Relaxed structures: I4/mmm TaNi2(112) on P4mm PbTiO3(100)

4 cells of TaNi2(112) on 5 of PbTiO3(100), with [1-10] along [02-1]; the film is strained by +3.2% and −2.1% in the plane and −0.4% along its normal. The learned potential PET-MAD placed the film on the substrate, for up to three pairs of terminations. DFT then relaxed up to 6 Å on each side of the interface, with the rest of the substrate held and the rest of the film rigid, and the same atoms of each slab alone.

The interface (48 Ni, 75 O, 25 Pb, 24 Ta and 25 Ti atoms), relaxed in r2SCAN+rVV10:
197
Lattice="-7.7907 4.1329 0 -3.8953 -8.2659 0 0 0 43.2" pbc="T T F"
O -5.845 -5.685 6.706
Pb -7.781 -4.306 6.718
Pb -3.886 -4.306 6.718
O -9.741 -1.552 6.706
O -5.845 -1.552 6.706
O -1.95 -1.552 6.706
Pb -7.781 -0.173 6.718
Pb -3.886 -0.173 6.718
O -5.845 2.581 6.706
Pb -7.781 3.959 6.718
Ti -5.839 -6.052 8.554
O -7.793 -5.687 8.586
O -3.898 -5.687 8.586
O -9.745 -3.694 8.567
O -5.849 -3.694 8.567
O -1.954 -3.694 8.567
Ti -9.735 -1.919 8.554
Ti -5.839 -1.919 8.554
Ti -1.944 -1.919 8.554
O -7.793 -1.554 8.586
O -3.898 -1.554 8.586
O -5.849 0.439 8.567
O -1.954 0.439 8.567
Ti -5.839 2.214 8.554
O -7.793 2.578 8.586
O -5.847 -5.707 10.558
Pb -7.783 -4.147 10.582
Pb -3.887 -4.147 10.582
O -9.742 -1.575 10.558
O -5.847 -1.575 10.558
O -1.951 -1.575 10.558
Pb -7.783 -0.014 10.582
Pb -3.887 -0.015 10.582
O -5.847 2.558 10.558
Pb -7.783 4.118 10.582
Ti -5.843 -6.035 12.492
O -7.791 -5.723 12.492
O -3.895 -5.723 12.492
O -9.738 -3.69 12.492
O -5.843 -3.69 12.492
O -1.948 -3.69 12.492
Ti -9.738 -1.902 12.492
Ti -5.843 -1.902 12.492
Ti -1.948 -1.902 12.492
O -7.791 -1.59 12.492
O -3.895 -1.59 12.492
O -5.843 0.443 12.492
O -1.948 0.443 12.492
Ti -5.843 2.231 12.492
O -7.791 2.542 12.492
Pb -3.895 -8.25 14.44
O -5.843 -5.723 14.44
Pb -7.791 -4.117 14.44
Pb -3.895 -4.117 14.44
O -9.738 -1.59 14.44
O -5.843 -1.59 14.44
O -1.948 -1.59 14.44
Pb -7.791 0.016 14.44
Pb -3.895 0.016 14.44
O -5.843 2.542 14.44
Ti -5.843 -6.035 16.387
O -7.791 -5.723 16.387
O -3.895 -5.723 16.387
O -9.738 -3.69 16.387
O -5.843 -3.69 16.387
O -1.948 -3.69 16.387
Ti -9.738 -1.902 16.387
Ti -5.843 -1.902 16.387
Ti -1.948 -1.902 16.387
O -7.791 -1.59 16.387
O -3.895 -1.59 16.387
O -5.843 0.443 16.387
O -1.948 0.443 16.387
Ti -5.843 2.231 16.387
O -7.791 2.542 16.387
Pb -3.895 -8.25 18.335
O -5.843 -5.723 18.335
Pb -7.791 -4.117 18.335
Pb -3.895 -4.117 18.335
O -9.738 -1.59 18.335
O -5.843 -1.59 18.335
O -1.948 -1.59 18.335
Pb -7.791 0.016 18.335
Pb -3.895 0.016 18.335
O -5.843 2.542 18.335
Ti -5.852 -6.03 20.276
O -7.796 -5.686 20.299
O -3.907 -5.736 20.267
O -9.776 -3.672 20.29
O -5.828 -3.698 20.3
O -1.934 -3.702 20.263
Ti -9.753 -1.852 20.302
Ti -5.857 -1.896 20.283
Ti -1.942 -1.932 20.266
O -7.773 -1.626 20.273
O -3.879 -1.585 20.294
O -1.936 0.455 20.299
Ti -5.813 2.269 20.323
O -7.796 2.584 20.287
O -5.842 0.476 20.357
Pb -3.878 -8.136 22
O -5.816 -5.737 22.226
Pb -7.737 -3.913 22.174
Pb -4.098 -3.949 22.221
O -9.738 -1.692 22.207
O -5.799 -1.677 22.216
O -1.922 -1.585 22.227
Pb -3.982 -0.114 22.291
Pb -7.588 -0.016 22.334
O -5.891 2.658 22.263
O -1.923 -3.79 24.012
Ti -5.994 -6.232 24.097
O -7.768 -5.639 24.083
Ti -1.701 -1.989 24.071
Ti -9.99 -1.564 24.114
Ti -5.695 2.897 24.231
O -4.061 -5.772 24.256
O -5.451 -3.718 24.28
O -7.798 -2.049 24.308
O -2.002 0.225 24.275
O -7.629 2.25 24.3
O -9.78 -3.555 24.372
O -3.796 -1.51 24.392
O -6.199 0.086 24.355
Ti -5.862 -1.859 24.727
Ta -4.691 -4.587 25.932
Ta -6.829 1.08 25.924
Ta -8.562 -2.812 26.018
Ta -3.064 -0.489 25.974
Ni -10.106 -0.826 26.729
Ni -0.597 -0.771 26.718
Ni -4.482 1.354 26.771
Ni -6.232 -2.765 26.916
Ni -5.78 -6.721 27.14
Ni -9.745 -4.847 27.21
Ni -3.804 -2.683 27.331
Ni -7.727 -0.72 27.36
Ta -3.334 -6.886 27.841
Ta -7.227 -4.821 27.86
Ta -1.382 -2.719 27.877
Ta -5.26 -0.659 27.985
Ni -4.76 -4.764 28.526
Ni -2.766 -0.599 28.483
Ni -8.691 -2.782 28.591
Ni -6.731 1.378 28.566
Ni -2.324 -4.792 29.205
Ni -0.355 -0.665 29.179
Ni -4.259 1.394 29.226
Ni -6.236 -2.75 29.293
Ta -5.686 -6.84 29.815
Ta -9.611 -4.825 29.828
Ta -3.74 -2.722 29.857
Ta -7.671 -0.683 29.872
Ni -3.24 -6.854 30.387
Ni -7.156 -4.812 30.43
Ni -1.285 -2.716 30.412
Ni -5.207 -0.67 30.491
Ni -4.703 -4.817 31.133
Ni -2.743 -0.664 31.105
Ni -6.651 1.372 31.15
Ni -8.61 -2.773 31.167
Ta -6.136 -2.733 31.726
Ta -10.032 -0.667 31.726
Ta -4.189 1.399 31.726
Ta -8.084 3.466 31.726
Ni -5.632 -6.895 32.464
Ni -9.528 -4.828 32.464
Ni -3.685 -2.762 32.464
Ni -7.58 -0.695 32.464
Ni -7.025 -4.775 32.999
Ni -10.921 -2.708 32.999
Ni -5.078 -0.642 32.999
Ni -8.973 1.425 32.999
Ta -4.599 -4.823 33.706
Ta -8.494 -2.757 33.706
Ta -2.651 -0.691 33.706
Ta -6.547 1.376 33.706
Ni -6.002 -2.683 34.164
Ni -9.897 -0.617 34.164
Ni -4.054 1.45 34.164
Ni -7.949 3.516 34.164
Ni -5.544 -6.921 35.093
Ni -9.44 -4.855 35.093
Ni -3.597 -2.788 35.093
Ni -7.492 -0.722 35.093
Ta -6.973 -4.825 35.518
Ta -10.868 -2.758 35.518
Ta -5.025 -0.692 35.518
Ta -8.921 1.374 35.518
Ni -4.408 -4.839 36.117
Ni -8.303 -2.772 36.117
Ni -2.46 -0.706 36.117
Ni -6.355 1.361 36.117
Ni -5.774 -2.841 36.534
Ni -9.669 -0.774 36.534
Ni -3.826 1.292 36.534
Ni -7.722 3.359 36.534

The strained slab of I4/mmm TaNi2(112) alone (48 Ni and 24 Ta atoms), relaxed in r2SCAN+rVV10:
72
Lattice="-7.7907 4.1329 0 -3.8953 -8.2659 0 0 0 24" pbc="T T F"
Ta -4.805 -4.721 6.824
Ta -8.701 -2.654 6.824
Ta -2.86 -0.588 6.824
Ta -6.755 1.48 6.824
Ni -2.412 -4.814 7.323
Ni -6.308 -2.748 7.323
Ni -0.469 -0.679 7.322
Ni -4.364 1.387 7.323
Ni -5.782 -6.804 7.898
Ni -9.677 -4.738 7.899
Ni -3.831 -2.673 7.898
Ni -7.726 -0.607 7.898
Ta -3.305 -6.811 8.504
Ta -7.2 -4.745 8.504
Ta -1.355 -2.678 8.504
Ta -5.25 -0.612 8.504
Ni -4.733 -4.743 9.217
Ni -8.628 -2.676 9.217
Ni -2.782 -0.611 9.217
Ni -6.678 1.455 9.217
Ni -2.254 -4.752 9.819
Ni -6.148 -2.686 9.819
Ni -0.303 -0.621 9.819
Ni -4.199 1.445 9.82
Ta -5.642 -6.828 10.505
Ta -9.537 -4.762 10.505
Ta -3.695 -2.695 10.505
Ta -7.591 -0.629 10.504
Ni -7.075 -4.745 11.05
Ni -10.97 -2.679 11.05
Ni -5.128 -0.613 11.05
Ni -9.023 1.454 11.05
Ni -4.64 -4.786 11.781
Ni -8.536 -2.719 11.781
Ni -2.692 -0.652 11.78
Ni -6.587 1.414 11.78
Ta -6.068 -2.695 12.357
Ta -9.963 -0.628 12.357
Ta -4.12 1.438 12.357
Ta -8.016 3.505 12.357
Ni -5.564 -6.856 13.096
Ni -9.459 -4.789 13.096
Ni -3.616 -2.723 13.096
Ni -7.511 -0.656 13.096
Ni -6.957 -4.736 13.63
Ni -10.852 -2.669 13.63
Ni -5.009 -0.603 13.63
Ni -8.905 1.464 13.63
Ta -4.53 -4.785 14.337
Ta -8.426 -2.718 14.337
Ta -2.583 -0.652 14.337
Ta -6.478 1.415 14.337
Ni -5.933 -2.645 14.796
Ni -9.829 -0.578 14.796
Ni -3.985 1.488 14.796
Ni -7.881 3.555 14.796
Ni -5.476 -6.883 15.724
Ni -9.371 -4.816 15.724
Ni -3.528 -2.75 15.724
Ni -7.423 -0.683 15.724
Ta -6.904 -4.786 16.15
Ta -10.8 -2.72 16.15
Ta -4.957 -0.653 16.15
Ta -8.852 1.413 16.15
Ni -4.339 -4.8 16.749
Ni -8.235 -2.733 16.749
Ni -2.391 -0.667 16.749
Ni -6.287 1.399 16.749
Ni -5.705 -2.802 17.165
Ni -9.601 -0.735 17.165
Ni -3.758 1.331 17.165
Ni -7.653 3.397 17.165

The interface (48 Ni, 75 O, 25 Pb, 24 Ta and 25 Ti atoms), relaxed in r2SCAN+rVV10:
197
Lattice="-7.7907 4.1329 0 -3.8953 -8.2659 0 0 0 43.2" pbc="T T F"
O -5.845 -5.685 6.834
Pb -7.781 -4.306 6.846
Pb -3.886 -4.306 6.846
O -9.741 -1.552 6.834
O -5.845 -1.552 6.834
O -1.95 -1.552 6.834
Pb -7.781 -0.173 6.846
Pb -3.886 -0.173 6.846
O -5.845 2.581 6.834
Pb -7.781 3.959 6.846
Ti -5.839 -6.052 8.682
O -7.793 -5.687 8.714
O -3.898 -5.687 8.714
O -9.745 -3.694 8.695
O -5.849 -3.694 8.695
O -1.954 -3.694 8.695
Ti -9.735 -1.919 8.682
Ti -5.839 -1.919 8.682
Ti -1.944 -1.919 8.682
O -7.793 -1.554 8.714
O -3.898 -1.554 8.714
O -5.849 0.439 8.695
O -1.954 0.439 8.695
Ti -5.839 2.214 8.682
O -7.793 2.578 8.714
O -5.847 -5.707 10.686
Pb -7.783 -4.147 10.71
Pb -3.887 -4.147 10.71
O -9.742 -1.575 10.686
O -5.847 -1.575 10.686
O -1.951 -1.575 10.686
Pb -7.783 -0.014 10.71
Pb -3.887 -0.015 10.71
O -5.847 2.558 10.686
Pb -7.783 4.118 10.71
Ti -5.843 -6.035 12.62
O -7.791 -5.723 12.62
O -3.895 -5.723 12.62
O -9.738 -3.69 12.62
O -5.843 -3.69 12.62
O -1.948 -3.69 12.62
Ti -9.738 -1.902 12.62
Ti -5.843 -1.902 12.62
Ti -1.948 -1.902 12.62
O -7.791 -1.59 12.62
O -3.895 -1.59 12.62
O -5.843 0.443 12.62
O -1.948 0.443 12.62
Ti -5.843 2.231 12.62
O -7.791 2.542 12.62
Pb -3.895 -8.25 14.568
O -5.843 -5.723 14.568
Pb -7.791 -4.117 14.568
Pb -3.895 -4.117 14.568
O -9.738 -1.59 14.568
O -5.843 -1.59 14.568
O -1.948 -1.59 14.568
Pb -7.791 0.016 14.568
Pb -3.895 0.016 14.568
O -5.843 2.542 14.568
Ti -5.843 -6.035 16.515
O -7.791 -5.723 16.515
O -3.895 -5.723 16.515
O -9.738 -3.69 16.515
O -5.843 -3.69 16.515
O -1.948 -3.69 16.515
Ti -9.738 -1.902 16.515
Ti -5.843 -1.902 16.515
Ti -1.948 -1.902 16.515
O -7.791 -1.59 16.515
O -3.895 -1.59 16.515
O -5.843 0.443 16.515
O -1.948 0.443 16.515
Ti -5.843 2.231 16.515
O -7.791 2.542 16.515
Pb -3.895 -8.25 18.463
O -5.843 -5.723 18.463
Pb -7.791 -4.117 18.463
Pb -3.895 -4.117 18.463
O -9.738 -1.59 18.463
O -5.843 -1.59 18.463
O -1.948 -1.59 18.463
Pb -7.791 0.016 18.463
Pb -3.895 0.016 18.463
O -5.843 2.542 18.463
Ti -5.836 -6.084 20.397
O -7.783 -5.713 20.417
O -3.896 -5.725 20.384
O -5.852 -3.672 20.446
O -1.952 -3.682 20.42
Ti -5.836 -1.879 20.396
Ti -1.955 -1.884 20.4
Ti -9.707 -1.813 20.439
O -7.772 -1.581 20.443
O -3.926 -1.593 20.429
O -1.921 0.411 20.363
Ti -5.833 2.222 20.433
O -7.786 2.564 20.443
O -9.733 -3.653 20.452
O -5.861 0.435 20.511
Pb -11.513 -3.958 22.138
Pb -7.778 -4.066 22.181
Pb -3.924 -4.06 22.244
O -5.76 -5.84 22.334
O -2.043 -1.557 22.315
O -9.789 -1.618 22.353
O -5.826 2.654 22.352
O -5.884 -1.681 22.496
Pb -7.614 0.045 22.485
Pb -4.032 -0.084 22.567
O -1.966 -3.657 24.149
Ti -1.609 -1.754 24.144
Ti -5.896 -6.285 24.222
O -7.713 -5.783 24.182
O -5.399 -4.006 24.433
O -9.717 -3.582 24.448
Ti -5.987 -2.272 24.43
Ti -9.877 -1.438 24.35
O -7.645 2.596 24.355
Ti -5.661 2.833 24.398
O -3.973 -5.961 24.517
O -7.883 -1.893 24.462
O -2.157 0.118 24.515
O -6.187 0.664 24.606
O -4.193 -1.391 24.655
Ni -3.435 -7.215 26.011
Ni -7.383 -5.154 26.018
Ni -5.517 -0.616 25.982
Ni -1.889 -3.13 26.078
Ta -8.592 -2.875 26.24
Ta -4.712 -4.789 26.278
Ta -3.065 -0.635 26.334
Ta -7.049 1.343 26.259
Ni -6.3 -2.907 27.204
Ni -10.162 -1.031 27.216
Ni -0.686 -0.843 27.304
Ni -4.559 1.261 27.317
Ni -9.79 -4.868 27.371
Ni -5.86 -6.831 27.454
Ni -7.751 -0.733 27.585
Ni -3.887 -2.797 27.665
Ta -3.456 -7.045 28.383
Ta -7.325 -4.905 28.375
Ta -1.503 -2.891 28.432
Ta -5.378 -0.785 28.417
Ni -4.849 -4.848 28.837
Ni -8.768 -2.807 28.827
Ni -2.879 -0.693 28.857
Ni -6.818 1.358 28.864
Ni -2.491 -4.973 29.73
Ni -6.363 -2.885 29.716
Ni -0.519 -0.838 29.75
Ni -4.415 1.24 29.756
Ta -5.835 -6.951 30.199
Ta -9.724 -4.905 30.195
Ta -3.891 -2.83 30.234
Ta -7.79 -0.78 30.205
Ni -3.416 -7.024 30.984
Ni -7.308 -4.946 30.988
Ni -1.469 -2.892 31.002
Ni -5.372 -0.813 30.993
Ni -4.84 -4.897 31.506
Ni -8.736 -2.83 31.506
Ni -2.893 -0.764 31.506
Ni -6.788 1.302 31.506
Ta -2.386 -4.929 32.185
Ta -6.281 -2.862 32.185
Ta -0.438 -0.796 32.185
Ta -4.333 1.27 32.185
Ni -5.745 -6.962 32.742
Ni -9.641 -4.895 32.742
Ni -3.798 -2.829 32.742
Ni -7.693 -0.762 32.742
Ni -3.334 -7.044 33.544
Ni -7.229 -4.978 33.544
Ni -1.386 -2.911 33.544
Ni -5.282 -0.845 33.544
Ta -4.737 -4.896 34.058
Ta -8.633 -2.829 34.058
Ta -2.79 -0.763 34.058
Ta -6.685 1.304 34.058
Ni -6.203 -2.925 34.886
Ni -10.099 -0.859 34.886
Ni -4.256 1.208 34.886
Ni -8.151 3.274 34.886
Ni -5.646 -6.936 35.265
Ni -9.541 -4.87 35.265
Ni -3.698 -2.803 35.265
Ni -7.593 -0.736 35.265
Ta -7.152 -4.958 35.965
Ta -11.048 -2.892 35.965
Ta -5.205 -0.825 35.965
Ta -9.1 1.241 35.965
Ni -4.585 -4.83 36.391
Ni -8.481 -2.763 36.391
Ni -2.638 -0.697 36.391
Ni -6.533 1.37 36.391

The strained slab of I4/mmm TaNi2(112) alone (48 Ni and 24 Ta atoms), relaxed in r2SCAN+rVV10:
72
Lattice="-7.7907 4.1329 0 -3.8953 -8.2659 0 0 0 24" pbc="T T F"
Ni -3.541 -7.071 6.826
Ni -7.436 -5.004 6.826
Ni -1.593 -2.938 6.826
Ni -5.489 -0.871 6.826
Ta -4.874 -4.863 7.222
Ta -8.77 -2.796 7.222
Ta -2.927 -0.73 7.221
Ta -6.822 1.337 7.222
Ni -2.498 -4.983 7.95
Ni -6.394 -2.917 7.95
Ni -0.551 -0.85 7.95
Ni -4.446 1.216 7.95
Ni -5.836 -6.909 8.319
Ni -9.732 -4.842 8.319
Ni -3.889 -2.776 8.319
Ni -7.784 -0.709 8.319
Ta -3.408 -6.995 9.153
Ta -7.303 -4.929 9.153
Ta -1.46 -2.862 9.153
Ta -5.355 -0.796 9.153
Ni -4.817 -4.842 9.631
Ni -8.712 -2.775 9.631
Ni -2.869 -0.709 9.631
Ni -6.764 1.358 9.631
Ni -2.422 -4.947 10.484
Ni -6.318 -2.88 10.484
Ni -0.475 -0.814 10.484
Ni -4.37 1.253 10.484
Ta -5.788 -6.972 11.009
Ta -9.683 -4.905 11.009
Ta -3.84 -2.839 11.009
Ta -7.735 -0.772 11.009
Ni -3.358 -7.017 11.743
Ni -7.253 -4.95 11.743
Ni -1.41 -2.884 11.743
Ni -5.306 -0.817 11.743
Ni -4.778 -4.909 12.281
Ni -8.673 -2.842 12.281
Ni -2.83 -0.776 12.281
Ni -6.726 1.291 12.281
Ta -6.219 -2.874 12.96
Ta -10.114 -0.808 12.96
Ta -4.271 1.259 12.96
Ta -8.166 3.325 12.96
Ni -5.683 -6.973 13.517
Ni -9.578 -4.907 13.517
Ni -3.735 -2.84 13.517
Ni -7.631 -0.774 13.517
Ni -7.167 -4.99 14.319
Ni -11.062 -2.923 14.319
Ni -5.219 -0.857 14.319
Ni -9.115 1.21 14.319
Ta -4.675 -4.908 14.833
Ta -8.57 -2.841 14.833
Ta -2.727 -0.775 14.833
Ta -6.622 1.292 14.833
Ni -6.141 -2.937 15.66
Ni -10.036 -0.871 15.66
Ni -4.193 1.196 15.66
Ni -8.089 3.262 15.66
Ni -5.583 -6.948 16.04
Ni -9.479 -4.881 16.04
Ni -3.636 -2.815 16.04
Ni -7.531 -0.748 16.04
Ta -7.09 -4.97 16.74
Ta -10.985 -2.904 16.74
Ta -5.142 -0.837 16.74
Ta -9.038 1.229 16.74
Ni -4.523 -4.842 17.165
Ni -8.418 -2.775 17.165
Ni -2.575 -0.709 17.165
Ni -6.47 1.358 17.165

The interface (48 Ni, 75 O, 25 Pb, 24 Ta and 25 Ti atoms), relaxed in r2SCAN+rVV10:
197
Lattice="-7.7907 4.1329 0 -3.8953 -8.2659 0 0 0 43.2" pbc="T T F"
O -7.788 -5.756 6.551
O -3.892 -5.756 6.551
O -7.788 -1.623 6.551
O -3.892 -1.623 6.551
O -7.788 2.51 6.551
Ti -5.845 -6.03 6.739
O -9.738 -3.665 6.661
O -5.842 -3.665 6.661
O -1.947 -3.665 6.661
Ti -9.741 -1.897 6.739
Ti -5.845 -1.897 6.739
Ti -1.95 -1.897 6.739
O -5.842 0.468 6.661
O -1.947 0.468 6.661
Ti -5.845 2.236 6.739
Pb -3.896 -8.19 8.404
Pb -7.791 -4.057 8.404
Pb -3.896 -4.057 8.404
Pb -7.791 0.076 8.404
Pb -3.896 0.076 8.404
O -5.843 -5.753 8.549
O -9.738 -1.62 8.549
O -5.843 -1.62 8.549
O -1.948 -1.62 8.549
O -5.843 2.512 8.549
Ti -5.849 -6.039 10.535
O -7.79 -5.717 10.512
O -3.894 -5.717 10.512
O -9.74 -3.671 10.515
O -5.845 -3.671 10.515
O -1.949 -3.671 10.515
Ti -9.745 -1.906 10.535
Ti -5.849 -1.906 10.535
Ti -1.954 -1.906 10.535
O -7.79 -1.584 10.512
O -3.894 -1.584 10.512
O -5.844 0.461 10.515
O -1.949 0.462 10.515
Ti -5.849 2.227 10.535
O -7.79 2.549 10.512
Pb -3.895 -8.25 12.448
O -5.843 -5.723 12.448
Pb -7.791 -4.117 12.448
Pb -3.895 -4.117 12.448
O -9.738 -1.59 12.448
O -5.843 -1.59 12.448
O -1.948 -1.59 12.448
Pb -7.791 0.016 12.448
Pb -3.895 0.016 12.448
O -5.843 2.542 12.448
Ti -5.843 -6.035 14.396
O -7.791 -5.723 14.396
O -3.895 -5.723 14.396
O -9.738 -3.69 14.396
O -5.843 -3.69 14.396
O -1.948 -3.69 14.396
Ti -9.738 -1.902 14.396
Ti -5.843 -1.902 14.396
Ti -1.948 -1.902 14.396
O -7.791 -1.59 14.396
O -3.895 -1.59 14.396
O -5.843 0.443 14.396
O -1.948 0.443 14.396
Ti -5.843 2.231 14.396
O -7.791 2.542 14.396
Pb -3.895 -8.25 16.343
O -5.843 -5.723 16.343
Pb -7.791 -4.117 16.343
Pb -3.895 -4.117 16.343
O -9.738 -1.59 16.343
O -5.843 -1.59 16.343
O -1.948 -1.59 16.343
Pb -7.791 0.016 16.343
Pb -3.895 0.016 16.343
O -5.843 2.542 16.343
Ti -5.843 -6.035 18.291
O -7.791 -5.723 18.291
O -3.895 -5.723 18.291
O -9.738 -3.69 18.291
O -5.843 -3.69 18.291
O -1.948 -3.69 18.291
Ti -9.738 -1.902 18.291
Ti -5.843 -1.902 18.291
Ti -1.948 -1.902 18.291
O -7.791 -1.59 18.291
O -3.895 -1.59 18.291
O -5.843 0.443 18.291
O -1.948 0.443 18.291
Ti -5.843 2.231 18.291
O -7.791 2.542 18.291
O -5.84 -5.709 20.236
Pb -7.797 -4.036 20.194
O -5.867 -1.622 20.243
O -1.957 -1.559 20.184
Pb -3.907 0.007 20.214
Pb -0.094 0.049 20.208
O -5.823 2.581 20.245
Pb -3.869 -4.156 20.306
O -9.694 -1.634 20.287
Pb -7.767 -0.009 20.27
O -3.928 -1.61 22.037
O -2.063 0.529 22.029
O -5.846 -3.811 22.119
Ti -2.002 -1.975 22.141
Ti -5.827 2.449 22.128
O -7.806 2.551 22.064
Ti -5.95 -5.935 22.16
O -7.827 -5.671 22.176
O -1.875 -3.768 22.172
Ti -5.869 -2.065 22.181
Ti -9.722 -1.853 22.244
O -7.696 -1.604 22.213
O -3.865 -5.796 22.275
O -9.725 -3.652 22.288
O -5.846 0.626 22.366
Pb -4.204 -8.001 23.861
O -1.932 -1.486 23.904
Pb -3.931 -0.101 23.894
Pb -7.695 0.619 23.95
O -5.477 -1.932 24.176
O -6.229 -6.223 24.288
O -9.314 -1.523 24.343
O -6.283 2.668 24.355
Pb -7.726 -3.859 24.71
Pb -3.964 -4.871 25.092
Ta -5.045 -2.395 25.995
Ta -6.556 -6.733 26.123
Ta -8.896 -1.007 26.151
Ta -6.56 3.115 26.205
Ni -4.159 -7.12 26.783
Ni -2.564 -2.892 26.809
Ni -8.148 -5.063 27.013
Ni -6.505 -0.733 26.962
Ni -3.815 -0.644 27.254
Ni -7.833 1.297 27.329
Ni -5.701 -4.825 27.389
Ni -9.573 -2.996 27.455
Ta -1.39 -0.767 27.92
Ta -3.273 -4.908 28.067
Ta -7.16 -2.864 28.057
Ta -5.272 1.234 28.06
Ni -4.654 -2.789 28.583
Ni -8.609 -0.836 28.748
Ni -2.828 1.342 28.704
Ni -6.772 3.318 28.779
Ni -4.272 -6.953 29.291
Ni -2.246 -2.858 29.305
Ni -8.181 -4.907 29.395
Ni -6.133 -0.841 29.38
Ta -5.675 -4.883 29.987
Ta -9.603 -2.871 29.998
Ta -3.686 -0.771 29.951
Ta -7.634 1.256 29.978
Ni -1.238 -0.767 30.499
Ni -3.235 -4.893 30.577
Ni -7.153 -2.836 30.59
Ni -5.164 1.264 30.583
Ni -4.686 -2.828 31.22
Ni -8.601 -0.802 31.3
Ni -2.72 1.266 31.272
Ni -6.634 3.301 31.316
Ta -4.168 -6.979 31.857
Ta -8.063 -4.913 31.857
Ta -2.22 -2.846 31.857
Ta -6.115 -0.78 31.857
Ni -5.611 -4.941 32.595
Ni -9.506 -2.874 32.595
Ni -3.663 -0.808 32.595
Ni -7.559 1.258 32.595
Ni -3.109 -4.887 33.13
Ni -7.004 -2.821 33.13
Ni -1.161 -0.754 33.13
Ni -5.056 1.312 33.13
Ta -4.578 -2.87 33.837
Ta -8.473 -0.803 33.837
Ta -2.63 1.263 33.837
Ta -6.525 3.33 33.837
Ni -4.033 -6.929 34.295
Ni -7.928 -4.863 34.295
Ni -2.085 -2.796 34.295
Ni -5.98 -0.73 34.295
Ni -5.523 -4.968 35.224
Ni -9.418 -2.901 35.224
Ni -3.575 -0.835 35.224
Ni -7.47 1.232 35.224
Ta -3.056 -4.938 35.649
Ta -6.952 -2.871 35.649
Ta -1.109 -0.805 35.649
Ta -5.004 1.262 35.649
Ni -4.386 -2.885 36.248
Ni -8.282 -0.819 36.248
Ni -2.439 1.248 36.248
Ni -6.334 3.314 36.248
Ni -3.805 -7.086 36.665
Ni -7.7 -5.02 36.665
Ni -1.857 -2.954 36.665
Ni -5.753 -0.887 36.665
